Relaxed structures from a DFT study of an adlayer of NH3 on Si-terminated ZrSi2(021) (axes c < a < b)

They can include metastable forms and reference structures, such as a clean host or a free molecule. Learned potentials proposed many of the starting structures, and made any amorphous part.

A slab (H3NSi36Zr18), relaxed in rev-vdW-DF2 with the first 30 atoms held:
58
Lattice="9.9472 0 0 -3.7619 9.2084 0 0 0 25" pbc="T T F"
Si 2.498 0.55 6
Si 4.559 3.619 6
Si 6.621 6.689 6
Si 7.399 1.712 6.352
Si -0.487 4.781 6.352
Si 1.575 7.851 6.352
Zr 9.669 0.187 7.045
Zr 1.783 3.256 7.045
Zr 3.845 6.326 7.045
Zr 4.782 1.242 7.301
Zr 6.844 4.311 7.301
Zr -1.041 7.381 7.301
Si -0.833 2.787 7.994
Si 1.229 5.856 7.994
Si 3.291 8.926 7.994
Si 2.007 0.879 8.345
Si 4.068 3.949 8.345
Si 6.13 7.018 8.345
Si 5.917 2.707 9.291
Si -1.969 5.777 9.291
Si 0.093 8.846 9.291
Si 8.756 0.8 9.642
Si 0.871 3.869 9.642
Si 2.932 6.939 9.642
Zr 3.141 2.345 10.335
Zr 5.202 5.414 10.335
Zr -2.683 8.484 10.335
Zr 6.14 0.33 10.591
Zr 8.202 3.4 10.591
Zr 0.316 6.469 10.591
Si 0.513 1.874 11.268
Si 2.572 4.954 11.263
Si 4.644 8.025 11.268
Si 5.393 3.059 11.656
Si -2.487 6.159 11.697
Si -0.457 9.182 11.697
Si 7.215 1.835 12.588
Si -0.672 4.912 12.598
Si 1.384 7.973 12.598
Si 2.254 2.968 12.951
Si 4.29 5.999 12.951
Si -3.535 9.056 13.06
Zr 4.555 1.404 13.64
Zr 6.609 4.46 13.64
Zr -0.395 2.481 13.833
Zr -1.25 7.521 13.839
Zr 3.739 8.636 13.833
Zr 1.661 5.566 13.873
Si 1.859 1.129 14.499
Si 3.874 4.08 14.506
Si 5.843 7.06 14.499
Si 7.029 1.96 14.926
Si -0.852 4.95 14.934
Si 1.281 8.125 14.934
N -1.591 7.75 16.3
H -2.497 7.361 16.592
H -1.574 8.736 16.592
H -0.856 7.256 16.814

A slab (H3NSi36Zr18), relaxed in rev-vdW-DF2 with the first 30 atoms held:
58
Lattice="9.9472 0 0 -3.7619 9.2084 0 0 0 25" pbc="T T F"
Si 2.498 0.55 6
Si 4.559 3.619 6
Si 6.621 6.689 6
Si 7.399 1.712 6.352
Si -0.487 4.781 6.352
Si 1.575 7.851 6.352
Zr 9.669 0.187 7.045
Zr 1.783 3.256 7.045
Zr 3.845 6.326 7.045
Zr 4.782 1.242 7.301
Zr 6.844 4.311 7.301
Zr -1.041 7.381 7.301
Si -0.833 2.787 7.994
Si 1.229 5.856 7.994
Si 3.291 8.926 7.994
Si 2.007 0.879 8.345
Si 4.068 3.949 8.345
Si 6.13 7.018 8.345
Si 5.917 2.707 9.291
Si -1.969 5.777 9.291
Si 0.093 8.846 9.291
Si 8.756 0.8 9.642
Si 0.871 3.869 9.642
Si 2.932 6.939 9.642
Zr 3.141 2.345 10.335
Zr 5.202 5.414 10.335
Zr -2.683 8.484 10.335
Zr 6.14 0.33 10.591
Zr 8.202 3.4 10.591
Zr 0.316 6.469 10.591
Si 0.513 1.898 11.274
Si 2.561 4.946 11.274
Si 4.638 8.021 11.264
Si -2.456 6.104 11.639
Si 5.394 3.046 11.658
Si -0.418 9.202 11.658
Si 7.23 1.826 12.571
Si -0.653 4.893 12.612
Si 1.406 7.964 12.571
Si 2.275 2.927 13.042
Si 4.267 5.959 12.999
Si -3.541 9.144 12.999
Zr 4.56 1.391 13.648
Zr 6.623 4.43 13.617
Zr -1.234 7.541 13.615
Zr 3.717 8.639 13.747
Zr -0.39 2.49 13.863
Zr 1.67 5.558 13.863
Si 6.034 7.083 14.282
Si 1.823 0.984 14.566
Si 3.902 4.08 14.566
Si 7.03 1.927 14.91
Si 1.236 8.11 14.91
Si -0.88 5.045 14.958
N 5.833 7.228 16.265
H 4.937 6.821 16.573
H 5.882 8.212 16.566
H 6.602 6.709 16.715

A slab (H3NSi36Zr18), relaxed in rev-vdW-DF2 with the first 30 atoms held:
58
Lattice="9.9472 0 0 -3.7619 9.2084 0 0 0 25" pbc="T T F"
Si 2.498 0.55 6
Si 4.559 3.619 6
Si 6.621 6.689 6
Si 7.399 1.712 6.352
Si -0.487 4.781 6.352
Si 1.575 7.851 6.352
Zr 9.669 0.187 7.045
Zr 1.783 3.256 7.045
Zr 3.845 6.326 7.045
Zr 4.782 1.242 7.301
Zr 6.844 4.311 7.301
Zr -1.041 7.381 7.301
Si -0.833 2.787 7.994
Si 1.229 5.856 7.994
Si 3.291 8.926 7.994
Si 2.007 0.879 8.345
Si 4.068 3.949 8.345
Si 6.13 7.018 8.345
Si 5.917 2.707 9.291
Si -1.969 5.777 9.291
Si 0.093 8.846 9.291
Si 8.756 0.8 9.642
Si 0.871 3.869 9.642
Si 2.932 6.939 9.642
Zr 3.141 2.345 10.335
Zr 5.202 5.414 10.335
Zr -2.683 8.484 10.335
Zr 6.14 0.33 10.591
Zr 8.202 3.4 10.591
Zr 0.316 6.469 10.591
Si 0.514 1.882 11.264
Si 2.575 4.967 11.274
Si 4.622 8.016 11.274
Si -0.394 9.173 11.639
Si 5.406 3.064 11.658
Si -2.492 6.115 11.658
Si 7.23 1.825 12.571
Si -0.655 4.895 12.571
Si 1.409 7.962 12.612
Si 2.283 3.005 12.999
Si 4.336 5.996 13.042
Si -3.619 9.028 12.999
Zr 4.59 1.402 13.616
Zr 6.622 4.461 13.648
Zr -1.262 7.499 13.616
Zr -0.407 2.5 13.748
Zr 1.672 5.56 13.863
Zr 3.732 8.627 13.863
Si 1.91 0.945 14.282
Si 3.884 4.054 14.566
Si 5.963 7.15 14.566
Si 7.059 1.971 14.91
Si -0.855 4.997 14.91
Si 1.182 8.115 14.958
N 1.71 1.086 16.265
H 0.816 0.676 16.572
H 1.755 2.071 16.566
H 2.481 0.569 16.713

A slab (H6N2Si36Zr18), relaxed in rev-vdW-DF2 with the first 30 atoms held:
62
Lattice="9.9472 0 0 -3.7619 9.2084 0 0 0 25" pbc="T T F"
Si 2.498 0.55 6
Si 4.559 3.619 6
Si 6.621 6.689 6
Si 7.399 1.712 6.352
Si -0.487 4.781 6.352
Si 1.575 7.851 6.352
Zr 9.669 0.187 7.045
Zr 1.783 3.256 7.045
Zr 3.845 6.326 7.045
Zr 4.782 1.242 7.301
Zr 6.844 4.311 7.301
Zr -1.041 7.381 7.301
Si -0.833 2.787 7.994
Si 1.229 5.856 7.994
Si 3.291 8.926 7.994
Si 2.007 0.879 8.345
Si 4.068 3.949 8.345
Si 6.13 7.018 8.345
Si 5.917 2.707 9.291
Si -1.969 5.777 9.291
Si 0.093 8.846 9.291
Si 8.756 0.8 9.642
Si 0.871 3.869 9.642
Si 2.932 6.939 9.642
Zr 3.141 2.345 10.335
Zr 5.202 5.414 10.335
Zr -2.683 8.484 10.335
Zr 6.14 0.33 10.591
Zr 8.202 3.4 10.591
Zr 0.316 6.469 10.591
Si 0.503 1.889 11.281
Si 2.584 4.961 11.268
Si 4.632 8.009 11.268
Si -0.427 9.195 11.641
Si 5.418 3.084 11.684
Si 7.441 6.096 11.684
Si 7.24 1.848 12.616
Si -0.673 4.877 12.616
Si 1.392 7.974 12.582
Si 2.214 2.944 12.938
Si -3.588 9.115 12.937
Si 4.349 5.988 13.079
Zr 4.544 1.394 13.607
Zr -1.272 7.544 13.607
Zr 6.625 4.459 13.829
Zr 1.677 5.573 13.828
Zr 3.722 8.618 13.828
Zr -0.379 2.482 14.033
Si 1.896 0.953 14.392
Si 3.759 3.967 14.505
Si 5.996 7.298 14.506
Si 6.971 1.875 14.944
Si -0.8 5.116 14.944
Si 1.196 8.105 14.92
N 6.125 4.799 16.253
N -0.088 2.289 16.442
H 5.276 5.343 16.449
H -0.099 1.299 16.708
H 0.826 2.672 16.707
H 6.017 3.879 16.694
H 6.917 5.284 16.686
H -0.812 2.779 16.979

A slab (H6N2Si36Zr18), relaxed in rev-vdW-DF2 with the first 30 atoms held:
62
Lattice="9.9472 0 0 -3.7619 9.2084 0 0 0 25" pbc="T T F"
Si 2.498 0.55 6
Si 4.559 3.619 6
Si 6.621 6.689 6
Si 7.399 1.712 6.352
Si -0.487 4.781 6.352
Si 1.575 7.851 6.352
Zr 9.669 0.187 7.045
Zr 1.783 3.256 7.045
Zr 3.845 6.326 7.045
Zr 4.782 1.242 7.301
Zr 6.844 4.311 7.301
Zr -1.041 7.381 7.301
Si -0.833 2.787 7.994
Si 1.229 5.856 7.994
Si 3.291 8.926 7.994
Si 2.007 0.879 8.345
Si 4.068 3.949 8.345
Si 6.13 7.018 8.345
Si 5.917 2.707 9.291
Si -1.969 5.777 9.291
Si 0.093 8.846 9.291
Si 8.756 0.8 9.642
Si 0.871 3.869 9.642
Si 2.932 6.939 9.642
Zr 3.141 2.345 10.335
Zr 5.202 5.414 10.335
Zr -2.683 8.484 10.335
Zr 6.14 0.33 10.591
Zr 8.202 3.4 10.591
Zr 0.316 6.469 10.591
Si 0.512 1.89 11.302
Si 2.576 4.951 11.274
Si 4.629 8.02 11.302
Si -2.484 6.107 11.64
Si -0.408 9.198 11.64
Si 5.419 3.041 11.652
Si 7.261 1.804 12.615
Si -0.653 4.875 12.589
Si 1.425 7.969 12.59
Si 2.258 2.943 13.024
Si 4.315 6.004 13.023
Si -3.594 9.095 12.998
Zr 4.567 1.383 13.626
Zr 6.632 4.457 13.626
Zr -1.278 7.54 13.558
Zr 1.658 5.567 13.84
Zr -0.377 2.503 14.022
Zr 3.725 8.611 14.022
Si 1.888 0.935 14.438
Si 6.035 7.104 14.438
Si 3.868 4.083 14.563
Si 6.962 2.006 14.934
Si -0.884 5.125 14.907
Si 1.106 8.088 14.908
N -0.002 2.482 16.443
N 3.886 8.276 16.443
H 0.871 2.993 16.617
H 3.759 7.273 16.619
H 0.133 1.532 16.801
H 4.812 8.526 16.802
H -0.753 2.941 16.971
H 3.168 8.787 16.969

A slab (H6N2Si36Zr18), relaxed in rev-vdW-DF2 with the first 30 atoms held:
62
Lattice="9.9472 0 0 -3.7619 9.2084 0 0 0 25" pbc="T T F"
Si 2.498 0.55 6
Si 4.559 3.619 6
Si 6.621 6.689 6
Si 7.399 1.712 6.352
Si -0.487 4.781 6.352
Si 1.575 7.851 6.352
Zr 9.669 0.187 7.045
Zr 1.783 3.256 7.045
Zr 3.845 6.326 7.045
Zr 4.782 1.242 7.301
Zr 6.844 4.311 7.301
Zr -1.041 7.381 7.301
Si -0.833 2.787 7.994
Si 1.229 5.856 7.994
Si 3.291 8.926 7.994
Si 2.007 0.879 8.345
Si 4.068 3.949 8.345
Si 6.13 7.018 8.345
Si 5.917 2.707 9.291
Si -1.969 5.777 9.291
Si 0.093 8.846 9.291
Si 8.756 0.8 9.642
Si 0.871 3.869 9.642
Si 2.932 6.939 9.642
Zr 3.141 2.345 10.335
Zr 5.202 5.414 10.335
Zr -2.683 8.484 10.335
Zr 6.14 0.33 10.591
Zr 8.202 3.4 10.591
Zr 0.316 6.469 10.591
Si 0.508 1.87 11.268
Si 2.565 4.958 11.281
Si 4.646 8.03 11.268
Si 5.397 3.056 11.641
Si -2.468 6.154 11.684
Si -0.445 9.165 11.684
Si 7.215 1.835 12.582
Si -0.645 4.918 12.615
Si 1.389 7.946 12.615
Si 2.236 2.975 12.938
Si 4.276 6.013 12.938
Si -3.536 9.057 13.079
Zr 4.551 1.405 13.607
Zr 6.606 4.464 13.607
Zr -0.402 2.479 13.828
Zr -1.26 7.528 13.829
Zr 3.738 8.642 13.828
Zr 1.683 5.551 14.031
Si 3.957 4.023 14.393
Si 1.872 1.16 14.507
Si 5.82 7.036 14.506
Si 7.019 1.967 14.92
Si -0.915 4.944 14.943
Si 1.261 8.185 14.943
N -1.761 7.869 16.255
N 1.966 5.357 16.442
H -2.613 8.407 16.45
H 1.953 4.367 16.707
H 2.879 5.739 16.711
H -1.863 6.949 16.697
H -0.972 8.359 16.689
H 1.239 5.847 16.974

A slab (H6N2Si36Zr18), relaxed in rev-vdW-DF2 with the first 30 atoms held:
62
Lattice="9.9472 0 0 -3.7619 9.2084 0 0 0 25" pbc="T T F"
Si 2.498 0.55 6
Si 4.559 3.619 6
Si 6.621 6.689 6
Si 7.399 1.712 6.352
Si -0.487 4.781 6.352
Si 1.575 7.851 6.352
Zr 9.669 0.187 7.045
Zr 1.783 3.256 7.045
Zr 3.845 6.326 7.045
Zr 4.782 1.242 7.301
Zr 6.844 4.311 7.301
Zr -1.041 7.381 7.301
Si -0.833 2.787 7.994
Si 1.229 5.856 7.994
Si 3.291 8.926 7.994
Si 2.007 0.879 8.345
Si 4.068 3.949 8.345
Si 6.13 7.018 8.345
Si 5.917 2.707 9.291
Si -1.969 5.777 9.291
Si 0.093 8.846 9.291
Si 8.756 0.8 9.642
Si 0.871 3.869 9.642
Si 2.932 6.939 9.642
Zr 3.141 2.345 10.335
Zr 5.202 5.414 10.335
Zr -2.683 8.484 10.335
Zr 6.14 0.33 10.591
Zr 8.202 3.4 10.591
Zr 0.316 6.469 10.591
Si 0.507 1.88 11.259
Si 2.578 4.961 11.294
Si 4.639 8.02 11.264
Si 5.402 3.083 11.677
Si 7.447 6.112 11.688
Si -0.424 9.184 11.65
Si 7.216 1.84 12.584
Si -0.646 4.9 12.597
Si 1.403 7.951 12.595
Si 2.214 2.937 12.952
Si -3.555 9.101 12.973
Si 4.344 6.009 13.052
Zr 4.547 1.398 13.607
Zr -1.255 7.531 13.654
Zr 6.629 4.446 13.778
Zr 3.734 8.631 13.819
Zr -0.408 2.488 13.861
Zr 1.688 5.569 14.004
Si 3.87 3.956 14.394
Si 1.821 1.033 14.524
Si 5.978 7.261 14.517
Si 7.028 1.885 14.917
Si -0.852 5.035 14.918
Si 1.195 8.178 14.92
N 6.298 4.642 16.265
N 1.954 5.438 16.439
H 5.417 4.185 16.533
H 6.246 5.63 16.548
H 1.968 4.457 16.735
H 2.852 5.858 16.701
H 7.063 4.199 16.782
H 1.211 5.928 16.95

A slab (H9N3Si36Zr18), relaxed in rev-vdW-DF2 with the first 30 atoms held:
66
Lattice="9.9472 0 0 -3.7619 9.2084 0 0 0 25" pbc="T T F"
Si 2.498 0.55 6
Si 4.559 3.619 6
Si 6.621 6.689 6
Si 7.399 1.712 6.352
Si -0.487 4.781 6.352
Si 1.575 7.851 6.352
Zr 9.669 0.187 7.045
Zr 1.783 3.256 7.045
Zr 3.845 6.326 7.045
Zr 4.782 1.242 7.301
Zr 6.844 4.311 7.301
Zr -1.041 7.381 7.301
Si -0.833 2.787 7.994
Si 1.229 5.856 7.994
Si 3.291 8.926 7.994
Si 2.007 0.879 8.345
Si 4.068 3.949 8.345
Si 6.13 7.018 8.345
Si 5.917 2.707 9.291
Si -1.969 5.777 9.291
Si 0.093 8.846 9.291
Si 8.756 0.8 9.642
Si 0.871 3.869 9.642
Si 2.932 6.939 9.642
Zr 3.141 2.345 10.335
Zr 5.202 5.414 10.335
Zr -2.683 8.484 10.335
Zr 6.14 0.33 10.591
Zr 8.202 3.4 10.591
Zr 0.316 6.469 10.591
Si 0.502 1.885 11.28
Si 2.58 4.966 11.294
Si 4.635 8.016 11.261
Si -0.423 9.181 11.636
Si 5.422 3.083 11.666
Si -2.49 6.093 11.681
Si 7.242 1.845 12.598
Si -0.639 4.871 12.613
Si 1.402 7.952 12.586
Si 2.203 2.957 12.945
Si -3.573 9.104 12.959
Si 4.347 6.004 13.077
Zr 4.543 1.406 13.565
Zr -1.257 7.53 13.626
Zr 6.63 4.441 13.793
Zr 3.722 8.63 13.805
Zr -0.391 2.466 14.014
Zr 1.687 5.583 13.987
Si 1.916 0.968 14.397
Si 3.851 3.941 14.415
Si 5.984 7.288 14.526
Si 6.949 1.871 14.92
Si -0.854 5.078 14.932
Si 1.183 8.201 14.906
N 6.223 4.671 16.261
N -0.189 2.069 16.427
N 2.047 5.586 16.428
H 5.993 5.645 16.507
H -0.291 1.055 16.557
H 5.445 4.068 16.555
H 2.915 6.104 16.605
H 0.739 2.325 16.777
H 7.066 4.407 16.778
H 2.176 4.635 16.784
H 1.289 6.05 16.942
H -0.908 2.535 16.991

A slab (H9N3Si36Zr18), relaxed in rev-vdW-DF2 with the first 30 atoms held:
66
Lattice="9.9472 0 0 -3.7619 9.2084 0 0 0 25" pbc="T T F"
Si 2.498 0.55 6
Si 4.559 3.619 6
Si 6.621 6.689 6
Si 7.399 1.712 6.352
Si -0.487 4.781 6.352
Si 1.575 7.851 6.352
Zr 9.669 0.187 7.045
Zr 1.783 3.256 7.045
Zr 3.845 6.326 7.045
Zr 4.782 1.242 7.301
Zr 6.844 4.311 7.301
Zr -1.041 7.381 7.301
Si -0.833 2.787 7.994
Si 1.229 5.856 7.994
Si 3.291 8.926 7.994
Si 2.007 0.879 8.345
Si 4.068 3.949 8.345
Si 6.13 7.018 8.345
Si 5.917 2.707 9.291
Si -1.969 5.777 9.291
Si 0.093 8.846 9.291
Si 8.756 0.8 9.642
Si 0.871 3.869 9.642
Si 2.932 6.939 9.642
Zr 3.141 2.345 10.335
Zr 5.202 5.414 10.335
Zr -2.683 8.484 10.335
Zr 6.14 0.33 10.591
Zr 8.202 3.4 10.591
Zr 0.316 6.469 10.591
Si 2.576 4.945 11.245
Si 0.518 1.895 11.251
Si 4.626 8.021 11.274
Si 3.353 0.014 11.677
Si 5.381 3.057 11.719
Si 7.435 6.112 11.672
Si 7.209 1.816 12.609
Si -0.678 4.907 12.581
Si 1.408 7.986 12.605
Si -3.611 9.11 12.908
Si 2.263 2.9 13.033
Si 4.325 6.016 12.992
Zr -1.276 7.538 13.608
Zr 4.556 1.374 13.832
Zr -0.392 2.508 13.833
Zr 6.638 4.469 13.781
Zr 1.678 5.547 13.776
Zr 3.734 8.607 13.992
Si 6.049 7.191 14.364
Si 1.697 0.906 14.493
Si 3.85 4.122 14.466
Si 7.094 1.962 14.937
Si -0.768 5.064 14.914
Si 1.146 7.992 14.932
N 4.07 1.581 16.284
N 6.397 4.754 16.28
N 3.997 8.379 16.421
H 3.465 2.382 16.506
H 6.653 5.714 16.542
H 3.622 0.728 16.636
H 5.417 4.596 16.551
H 3.971 7.384 16.666
H 4.91 8.752 16.7
H 4.963 1.712 16.77
H 6.997 4.101 16.794
H 3.264 8.861 16.951

A slab (H9N3Si36Zr18), relaxed in rev-vdW-DF2 with the first 30 atoms held:
66
Lattice="9.9472 0 0 -3.7619 9.2084 0 0 0 25" pbc="T T F"
Si 2.498 0.55 6
Si 4.559 3.619 6
Si 6.621 6.689 6
Si 7.399 1.712 6.352
Si -0.487 4.781 6.352
Si 1.575 7.851 6.352
Zr 9.669 0.187 7.045
Zr 1.783 3.256 7.045
Zr 3.845 6.326 7.045
Zr 4.782 1.242 7.301
Zr 6.844 4.311 7.301
Zr -1.041 7.381 7.301
Si -0.833 2.787 7.994
Si 1.229 5.856 7.994
Si 3.291 8.926 7.994
Si 2.007 0.879 8.345
Si 4.068 3.949 8.345
Si 6.13 7.018 8.345
Si 5.917 2.707 9.291
Si -1.969 5.777 9.291
Si 0.093 8.846 9.291
Si 8.756 0.8 9.642
Si 0.871 3.869 9.642
Si 2.932 6.939 9.642
Zr 3.141 2.345 10.335
Zr 5.202 5.414 10.335
Zr -2.683 8.484 10.335
Zr 6.14 0.33 10.591
Zr 8.202 3.4 10.591
Zr 0.316 6.469 10.591
Si 0.511 1.884 11.256
Si 2.573 4.955 11.292
Si 4.633 8.022 11.292
Si -0.407 9.182 11.647
Si 5.406 3.067 11.67
Si -2.495 6.113 11.67
Si 7.231 1.812 12.58
Si -0.643 4.899 12.58
Si 1.43 7.948 12.605
Si 2.227 2.928 12.975
Si 4.319 6.008 13.05
Si -3.569 9.108 12.975
Zr 4.567 1.388 13.627
Zr -1.258 7.526 13.627
Zr 6.627 4.457 13.715
Zr -0.405 2.499 13.841
Zr 1.675 5.553 13.984
Zr 3.74 8.627 13.984
Si 3.881 3.957 14.415
Si 6.051 7.189 14.416
Si 1.803 1.016 14.544
Si 7.02 1.972 14.893
Si -0.87 5.033 14.894
Si 1.135 8.146 14.924
N 6.336 4.649 16.232
N 1.84 5.264 16.428
N 4.068 8.586 16.429
H 5.429 4.243 16.5
H 6.342 5.644 16.499
H 1.719 4.263 16.62
H 4.951 9.073 16.621
H 7.08 4.167 16.746
H 2.766 5.526 16.779
H 4.171 7.631 16.783
H 1.121 5.786 16.943
H 3.315 9.059 16.942

A slab (H9N3Si36Zr18), relaxed in rev-vdW-DF2 with the first 30 atoms held:
66
Lattice="9.9472 0 0 -3.7619 9.2084 0 0 0 25" pbc="T T F"
Si 2.498 0.55 6
Si 4.559 3.619 6
Si 6.621 6.689 6
Si 7.399 1.712 6.352
Si -0.487 4.781 6.352
Si 1.575 7.851 6.352
Zr 9.669 0.187 7.045
Zr 1.783 3.256 7.045
Zr 3.845 6.326 7.045
Zr 4.782 1.242 7.301
Zr 6.844 4.311 7.301
Zr -1.041 7.381 7.301
Si -0.833 2.787 7.994
Si 1.229 5.856 7.994
Si 3.291 8.926 7.994
Si 2.007 0.879 8.345
Si 4.068 3.949 8.345
Si 6.13 7.018 8.345
Si 5.917 2.707 9.291
Si -1.969 5.777 9.291
Si 0.093 8.846 9.291
Si 8.756 0.8 9.642
Si 0.871 3.869 9.642
Si 2.932 6.939 9.642
Zr 3.141 2.345 10.335
Zr 5.202 5.414 10.335
Zr -2.683 8.484 10.335
Zr 6.14 0.33 10.591
Zr 8.202 3.4 10.591
Zr 0.316 6.469 10.591
Si 0.512 1.884 11.248
Si 2.573 4.953 11.248
Si 4.638 8.02 11.283
Si 5.404 3.074 11.682
Si 7.438 6.14 11.713
Si -0.44 9.182 11.682
Si 7.226 1.817 12.585
Si -0.68 4.911 12.585
Si 1.413 7.971 12.585
Si 2.241 2.949 12.932
Si 4.303 5.976 13.007
Si -3.544 9.104 13.007
Zr 4.565 1.388 13.652
Zr -0.393 2.495 13.823
Zr 6.629 4.449 13.779
Zr 1.665 5.56 13.823
Zr -1.251 7.529 13.78
Zr 3.749 8.618 13.962
Si 5.977 7.122 14.366
Si 1.849 1.116 14.499
Si 3.788 4.005 14.501
Si 7.036 1.945 14.904
Si -0.772 4.973 14.919
Si 1.221 8.099 14.905
N 6.296 4.581 16.28
N -1.501 7.786 16.281
N 3.982 8.468 16.419
H 6.112 5.559 16.54
H -2.478 7.593 16.539
H 5.48 4.022 16.562
H -1.29 8.752 16.562
H 3.964 7.483 16.699
H 4.885 8.864 16.697
H 7.12 4.249 16.791
H -0.887 7.147 16.795
H 3.235 8.966 16.918

A slab (H12N4Si36Zr18), relaxed in rev-vdW-DF2 with the first 30 atoms held:
70
Lattice="9.9472 0 0 -3.7619 9.2084 0 0 0 25" pbc="T T F"
Si 2.498 0.55 6
Si 4.559 3.619 6
Si 6.621 6.689 6
Si 7.399 1.712 6.352
Si -0.487 4.781 6.352
Si 1.575 7.851 6.352
Zr 9.669 0.187 7.045
Zr 1.783 3.256 7.045
Zr 3.845 6.326 7.045
Zr 4.782 1.242 7.301
Zr 6.844 4.311 7.301
Zr -1.041 7.381 7.301
Si -0.833 2.787 7.994
Si 1.229 5.856 7.994
Si 3.291 8.926 7.994
Si 2.007 0.879 8.345
Si 4.068 3.949 8.345
Si 6.13 7.018 8.345
Si 5.917 2.707 9.291
Si -1.969 5.777 9.291
Si 0.093 8.846 9.291
Si 8.756 0.8 9.642
Si 0.871 3.869 9.642
Si 2.932 6.939 9.642
Zr 3.141 2.345 10.335
Zr 5.202 5.414 10.335
Zr -2.683 8.484 10.335
Zr 6.14 0.33 10.591
Zr 8.202 3.4 10.591
Zr 0.316 6.469 10.591
Si 2.577 4.951 11.239
Si 0.513 1.898 11.272
Si 4.622 8.015 11.272
Si 3.356 0.014 11.662
Si 5.4 3.054 11.712
Si 7.441 6.096 11.662
Si 7.24 1.818 12.617
Si -0.673 4.885 12.593
Si 1.408 7.984 12.594
Si -3.632 9.12 12.91
Si 2.258 2.923 13.014
Si 4.333 6.013 13.014
Zr -1.284 7.544 13.569
Zr 4.561 1.37 13.793
Zr 6.642 4.467 13.792
Zr 1.675 5.556 13.757
Zr -0.369 2.511 13.984
Zr 3.721 8.6 13.985
Si 1.799 0.874 14.375
Si 6.057 7.211 14.375
Si 3.83 4.109 14.476
Si 7.051 1.945 14.941
Si -0.785 5.152 14.916
Si 1.12 7.985 14.917
N 4.131 1.534 16.271
N 6.329 4.806 16.27
N 0.053 2.489 16.417
N 3.901 8.221 16.419
H 3.759 2.464 16.506
H 5.327 4.799 16.507
H 3.456 0.82 16.569
H 0.931 3.001 16.56
H 6.736 5.701 16.566
H 3.747 7.217 16.565
H 5.012 1.401 16.776
H 0.19 1.532 16.757
H 6.786 4.04 16.776
H 4.841 8.447 16.758
H -0.679 2.952 16.968
H 3.202 8.733 16.968

A slab (H12N4Si36Zr18), relaxed in rev-vdW-DF2 with the first 30 atoms held:
70
Lattice="9.9472 0 0 -3.7619 9.2084 0 0 0 25" pbc="T T F"
Si 2.498 0.55 6
Si 4.559 3.619 6
Si 6.621 6.689 6
Si 7.399 1.712 6.352
Si -0.487 4.781 6.352
Si 1.575 7.851 6.352
Zr 9.669 0.187 7.045
Zr 1.783 3.256 7.045
Zr 3.845 6.326 7.045
Zr 4.782 1.242 7.301
Zr 6.844 4.311 7.301
Zr -1.041 7.381 7.301
Si -0.833 2.787 7.994
Si 1.229 5.856 7.994
Si 3.291 8.926 7.994
Si 2.007 0.879 8.345
Si 4.068 3.949 8.345
Si 6.13 7.018 8.345
Si 5.917 2.707 9.291
Si -1.969 5.777 9.291
Si 0.093 8.846 9.291
Si 8.756 0.8 9.642
Si 0.871 3.869 9.642
Si 2.932 6.939 9.642
Zr 3.141 2.345 10.335
Zr 5.202 5.414 10.335
Zr -2.683 8.484 10.335
Zr 6.14 0.33 10.591
Zr 8.202 3.4 10.591
Zr 0.316 6.469 10.591
Si 4.632 8.017 11.245
Si 0.506 1.886 11.271
Si 2.578 4.958 11.279
Si 3.342 -0.001 11.668
Si 5.396 3.071 11.701
Si 7.455 6.097 11.675
Si 7.237 1.844 12.589
Si -0.643 4.876 12.601
Si 1.405 7.955 12.571
Si -3.596 9.094 12.928
Si 2.233 2.936 12.996
Si 4.348 6.03 13.033
Zr -1.256 7.523 13.628
Zr 4.562 1.385 13.725
Zr 6.64 4.458 13.793
Zr 3.721 8.634 13.809
Zr 1.686 5.563 13.946
Zr -0.38 2.476 13.974
Si 1.835 0.891 14.374
Si 3.902 4.04 14.382
Si 5.977 7.282 14.515
Si 7.039 1.894 14.91
Si -0.844 5.077 14.92
Si 1.205 8.103 14.885
N 4.248 1.498 16.254
N 6.325 4.768 16.277
N -0.158 2.14 16.412
N 2.005 5.543 16.414
H 3.417 0.95 16.517
H 4.078 2.483 16.502
H 5.321 4.718 16.5
H -0.285 1.135 16.576
H 6.681 5.679 16.589
H 2.864 6.068 16.609
H 0.781 2.384 16.741
H 5.061 1.151 16.773
H 6.809 4.021 16.783
H 2.14 4.588 16.759
H 1.23 5.989 16.92
H -0.856 2.652 16.965

A slab (H12N4Si36Zr18), relaxed in rev-vdW-DF2 with the first 30 atoms held:
70
Lattice="9.9472 0 0 -3.7619 9.2084 0 0 0 25" pbc="T T F"
Si 2.498 0.55 6
Si 4.559 3.619 6
Si 6.621 6.689 6
Si 7.399 1.712 6.352
Si -0.487 4.781 6.352
Si 1.575 7.851 6.352
Zr 9.669 0.187 7.045
Zr 1.783 3.256 7.045
Zr 3.845 6.326 7.045
Zr 4.782 1.242 7.301
Zr 6.844 4.311 7.301
Zr -1.041 7.381 7.301
Si -0.833 2.787 7.994
Si 1.229 5.856 7.994
Si 3.291 8.926 7.994
Si 2.007 0.879 8.345
Si 4.068 3.949 8.345
Si 6.13 7.018 8.345
Si 5.917 2.707 9.291
Si -1.969 5.777 9.291
Si 0.093 8.846 9.291
Si 8.756 0.8 9.642
Si 0.871 3.869 9.642
Si 2.932 6.939 9.642
Zr 3.141 2.345 10.335
Zr 5.202 5.414 10.335
Zr -2.683 8.484 10.335
Zr 6.14 0.33 10.591
Zr 8.202 3.4 10.591
Zr 0.316 6.469 10.591
Si 4.632 8.017 11.245
Si 0.506 1.886 11.271
Si 2.578 4.958 11.279
Si 3.342 0 11.668
Si 5.396 3.071 11.701
Si 7.455 6.097 11.675
Si 7.236 1.844 12.589
Si -0.643 4.876 12.601
Si 1.404 7.955 12.571
Si -3.597 9.094 12.927
Si 2.232 2.936 12.996
Si 4.348 6.031 13.033
Zr -1.256 7.524 13.627
Zr 4.562 1.385 13.725
Zr 6.64 4.458 13.793
Zr 3.72 8.634 13.809
Zr 1.686 5.563 13.946
Zr -0.38 2.477 13.974
Si 1.834 0.891 14.374
Si 3.902 4.04 14.38
Si 5.977 7.283 14.515
Si 7.038 1.894 14.911
Si -0.844 5.078 14.92
Si 1.204 8.104 14.885
N 4.244 1.499 16.254
N 6.323 4.769 16.276
N -0.155 2.147 16.412
N 2.009 5.548 16.413
H 3.413 0.953 16.515
H 4.075 2.484 16.501
H 5.319 4.716 16.498
H -0.283 1.142 16.58
H 6.676 5.681 16.587
H 2.867 6.077 16.605
H 0.786 2.389 16.738
H 5.056 1.151 16.775
H 6.808 4.023 16.783
H 2.149 4.594 16.761
H 1.233 5.992 16.92
H -0.85 2.662 16.965
